Relaxed point defects in BeGeSb2 (I-42d)

Each is one defect in a periodic cell, named by the atoms that it adds and removes. Nearby atoms may have rearranged, and its site needn't be the most stable one. Unless it was free, the lattice is the bulk crystal's, which may come from another functional.

One interstitial N atom (Be12Ge12NSb24, charge -3), loosely relaxed in r2SCAN+rVV10:
49
Lattice="2.9228 -8.7683 -5.872 2.9228 8.7683 -5.872 8.7683 -2.9228 5.872" pbc="T T T"
Be 5.849 2.93 -8.757
Ge 8.796 -0.022 -8.724
Sb 7.178 -1.648 -7.41
Sb 4.452 -4.249 -7.225
Sb 4.244 1.839 -7.213
Be 8.751 -2.883 -5.975
Be 2.96 -8.67 -5.908
Be 2.985 -2.894 -5.868
Ge 5.837 0.124 -5.941
Ge 5.91 -5.862 -5.782
Be 8.773 2.916 -5.849
Sb 4.47 4.122 -4.554
Sb 7.541 -4.31 -4.392
Sb 13.464 -4.305 -4.418
Sb 10.092 -1.531 -4.433
Sb 4.257 -1.403 -4.415
Sb 7.532 1.401 -4.391
Sb 4.263 -7.314 -4.339
Be 2.388 5.132 -3.598
Be 8.807 -0.098 -3.007
Be 8.731 -5.793 -2.908
Ge 5.872 -2.885 -2.949
Ge 11.843 -2.865 -2.937
Be 2.94 -0.074 -2.911
Be 8.797 5.852 -2.882
Ge 6.016 2.918 -2.846
Sb 10.176 1.304 -1.624
Sb 10.307 -10.302 -1.534
Sb 10.319 -4.573 -1.531
Sb 4.411 -4.526 -1.461
Sb 7.362 -1.284 -1.451
Sb 4.374 1.294 -1.497
Sb 7.341 -7.112 -1.42
Sb 1.474 -1.302 -1.43
Sb 7.402 4.565 -1.375
Be 5.809 -0.009 -0.055
Ge 8.813 -8.795 0.004
Ge 8.802 -3 -0.033
Ge 2.981 -2.897 0.04
Ge 8.949 2.716 0.274
Be 10.942 0.509 0.548
Sb 10.476 -7.296 1.444
Sb 6.898 1.524 1.429
Sb 7.136 -4.386 1.479
Sb 10.359 -1.626 1.538
Sb 4.616 -1.434 1.512
N 9.995 1.436 1.451
Ge 8.884 0.285 2.686
Ge 8.807 -5.856 2.894

One interstitial N atom (Be12Ge12NSb24, charge -1), loosely relaxed in r2SCAN+rVV10:
49
Lattice="2.9228 -8.7683 -5.872 2.9228 8.7683 -5.872 8.7683 -2.9228 5.872" pbc="T T T"
Be 5.408 -3.381 -9.137
Ge 8.709 -0.115 -8.833
Be 5.775 2.885 -8.812
Sb 7.146 -1.856 -7.504
Sb 4.206 -4.251 -7.255
Sb 4.313 1.823 -7.142
Ge 5.808 -0.028 -5.98
Ge 5.781 -5.838 -5.862
Be 8.721 -2.948 -5.944
Ge 11.632 -0.033 -5.868
Be 8.752 2.867 -5.933
Be 2.774 3.35 -5.503
Sb 7.516 1.341 -4.483
Sb 4.17 -7.343 -4.395
Sb 7.466 -4.384 -4.438
Sb 9.977 -1.484 -4.411
Sb 4.163 -1.441 -4.437
N 3.062 4.402 -4.355
Sb 13.294 -4.298 -4.295
Sb 4.991 4.863 -3.943
Be 8.736 -5.85 -2.96
Ge 5.829 -2.9 -3.011
Be 2.85 0.003 -2.989
Ge 11.623 2.901 -2.954
Be 8.699 5.798 -2.976
Be 8.76 -0.023 -2.948
Ge 6.009 2.728 -2.874
Ge 11.651 -2.792 -2.839
Sb 4.42 -4.603 -1.581
Sb 7.273 -7.2 -1.52
Sb 10.155 -4.519 -1.46
Sb 1.414 -1.301 -1.497
Sb 7.261 -1.269 -1.496
Sb 4.291 1.281 -1.49
Sb 10.171 1.303 -1.458
Sb 10.134 -10.485 -1.447
Sb 7.32 4.514 -1.417
Ge 3.113 -2.834 -0.193
Be 5.86 0.102 -0.052
Be 11.576 -5.816 0.028
Ge 8.684 -2.904 0.01
Ge 8.818 2.993 0.049
Be 11.659 5.814 0.002
Sb 7.064 -4.424 1.436
Sb 4.654 -1.378 1.419
Sb 10.345 -7.321 1.471
Sb 10.311 -1.432 1.472
Sb 7.148 1.506 1.459
Ge 8.651 -0.056 2.983

One interstitial N atom (Be12Ge12NSb24, charge +1), loosely relaxed in r2SCAN+rVV10:
49
Lattice="2.9228 -8.7683 -5.872 2.9228 8.7683 -5.872 8.7683 -2.9228 5.872" pbc="T T T"
Be 5.78 2.64 -9.019
Be 5.857 -2.913 -8.815
Ge 8.944 -0.198 -8.74
Sb 4.408 -4.199 -7.322
Sb 7.266 -1.632 -7.306
Sb 4.341 1.646 -7.293
Ge 6.063 -5.746 -5.974
Be 8.796 -2.868 -5.878
Be 2.954 -2.947 -5.835
Ge 5.821 0.036 -5.849
Be 13.898 -2.291 -5.218
Sb 4.845 -7.818 -4.91
Sb 7.609 -4.341 -4.359
Sb 4.251 -1.509 -4.37
Sb 10.092 -1.436 -4.398
Sb 7.516 1.464 -4.432
Sb 4.209 4.396 -4.418
N 3.018 -7.156 -4.332
Sb 13.22 -4.419 -4.331
Be 8.797 0.014 -2.954
Be 3.041 0.07 -2.971
Ge 5.943 2.999 -3.013
Be 8.828 -5.893 -2.941
Ge 5.892 -2.968 -2.909
Ge 11.626 -2.937 -2.848
Sb 4.331 -4.683 -1.614
Sb 4.549 1.341 -1.564
Sb 10.193 -10.373 -1.543
Sb 7.307 -7.118 -1.517
Sb 7.356 -1.302 -1.466
Sb 7.325 4.611 -1.465
Sb 10.209 -4.603 -1.389
Sb 1.606 -1.141 -1.426
Sb 10.209 1.329 -1.446
Be 5.832 -5.869 -0.065
Ge 2.953 -2.986 -0.06
Ge 8.785 -8.696 0.003
Ge 8.768 -2.936 0.041
Be 5.888 -0.028 -0.03
Be 11.664 0.042 -0.006
Ge 8.713 2.929 0.002
Sb 4.683 -1.591 1.408
Sb 10.401 -7.264 1.524
Sb 7.123 -4.435 1.45
Sb 10.451 -1.466 1.455
Sb 7.149 1.405 1.473
Be 5.901 -3.002 2.912
Ge 8.832 -0.005 2.941
Ge 8.767 -5.76 3.019

One interstitial N atom (Be12Ge12NSb24, charge -2, atomic moments summing to 0.5 μB), loosely relaxed in r2SCAN+rVV10:
49
Lattice="2.9228 -8.7683 -5.872 2.9228 8.7683 -5.872 8.7683 -2.9228 5.872" pbc="T T T"
Be 5.846 2.959 -8.768
Ge 8.783 -0.014 -8.719
Sb 7.216 -1.698 -7.431
Sb 4.449 -4.245 -7.236
Sb 4.323 1.798 -7.195
Be 2.984 -2.893 -5.872
Be 8.787 -2.918 -5.929
Ge 5.874 0.046 -5.911
Be 8.769 2.921 -5.853
Ge 5.89 -5.86 -5.779
Sb 4.478 4.147 -4.547
Sb 7.532 -4.332 -4.383
Sb 13.418 -4.262 -4.391
Sb 10.091 -1.506 -4.433
Sb 4.254 -1.423 -4.4
Sb 7.53 1.409 -4.397
Sb 4.238 -7.315 -4.339
Be 2.375 5.148 -3.606
Ge 5.884 -2.884 -2.951
Be 8.798 -0.082 -3.009
Be 8.733 -5.804 -2.9
Ge 11.789 -2.84 -2.902
Be 2.941 -0.075 -2.903
Ge 5.993 2.888 -2.848
Sb 10.214 1.304 -1.661
Sb 10.303 -10.293 -1.541
Sb 10.3 -4.565 -1.509
Sb 4.427 -4.515 -1.47
Sb 7.353 -1.274 -1.454
Sb 4.361 1.291 -1.476
Sb 7.33 -7.117 -1.416
Sb 1.466 -1.295 -1.423
Sb 7.403 4.566 -1.419
Be 11.704 -11.592 -0.032
Ge 8.811 -8.788 -0.005
Ge 8.792 -2.979 -0.032
Ge 2.986 -2.895 0.022
Be 5.803 -0.018 -0.044
Ge 8.958 2.702 0.274
Be 10.965 0.513 0.523
Sb 10.464 -7.285 1.438
N 10.003 1.437 1.421
Sb 6.909 1.506 1.448
Sb 7.132 -4.376 1.463
Sb 10.376 -1.627 1.532
Sb 4.587 -1.436 1.52
Ge 8.896 0.272 2.68
Ge 8.815 -5.824 2.876
Be 5.891 -2.909 2.98

One interstitial N atom (Be12Ge12NSb24, atomic moments summing to 0.6 μB), loosely relaxed in r2SCAN+rVV10:
49
Lattice="2.9228 -8.7683 -5.872 2.9228 8.7683 -5.872 8.7683 -2.9228 5.872" pbc="T T T"
Be 5.777 2.653 -9.023
Be 5.868 -2.915 -8.818
Ge 8.954 -0.156 -8.735
Sb 4.417 -4.196 -7.32
Sb 7.282 -1.622 -7.315
Sb 4.355 1.653 -7.285
Ge 6.066 -5.732 -5.947
Be 8.807 -2.865 -5.882
Be 2.958 -2.935 -5.841
Ge 5.831 0.026 -5.84
Be 13.93 -2.272 -5.232
Sb 4.863 -7.821 -4.917
Sb 7.611 -4.32 -4.359
Sb 4.24 -1.49 -4.362
Sb 10.104 -1.433 -4.404
Sb 7.529 1.463 -4.428
Sb 4.22 4.392 -4.423
N 3.042 -7.141 -4.335
Sb 13.248 -4.402 -4.341
Ge 5.929 2.974 -3.004
Be 8.817 5.759 -2.964
Be 8.825 -5.873 -2.938
Ge 5.876 -2.964 -2.911
Be 2.987 0.029 -2.932
Be 8.8 0.004 -2.947
Ge 11.646 -2.93 -2.849
Sb 4.332 -4.682 -1.603
Sb 10.186 -10.387 -1.54
Sb 7.325 -7.112 -1.49
Sb 7.347 -1.305 -1.47
Sb 4.516 1.331 -1.548
Sb 10.221 1.319 -1.458
Sb 7.325 4.592 -1.465
Sb 10.221 -4.589 -1.396
Sb 1.489 -1.175 -1.413
Be 5.827 -5.861 -0.071
Ge 2.935 -2.965 -0.083
Ge 8.792 -8.707 -0.023
Ge 8.764 -2.937 0.042
Be 5.883 -0.027 -0.024
Be 11.66 0.026 0.005
Ge 8.737 2.928 0.005
Sb 7.121 -4.445 1.447
Sb 4.669 -1.589 1.415
Sb 10.407 -7.281 1.496
Sb 10.437 -1.469 1.475
Sb 7.152 1.416 1.475
Ge 8.821 -0.005 2.949
Ge 8.786 -5.803 2.959
